Relaxed crystal structures

K5AuO2I2 (Pbam), relaxed in r2SCAN+rVV10:
{"group": "Pbam", "cell": {"a": 7.136, "b": 13.925, "c": 5.458}, "sites": [["K", "2a", 0, 0, 0], ["K", "4g", 0.0967, 0.2608, 0], ["K", "4h", 0.1685, 0.6007, 0.5], ["Au", "2c", 0, 0.5, 0], ["O", "4g", 0.1836, 0.6107, 0], ["I", "4h", 0.1533, 0.8551, 0.5]]}

BaAu2O2 (I41/amd), relaxed in r2SCAN+rVV10:
{"group": "I4_1/amd", "origin": 2, "cell": {"a": 5.926, "c": 10.635}, "sites": [["Ba", "4b", 0, 0.25, 0.375], ["Au", "8c", 0, 0, 0], ["O", "8e", 0, 0.25, 0.1306]]}
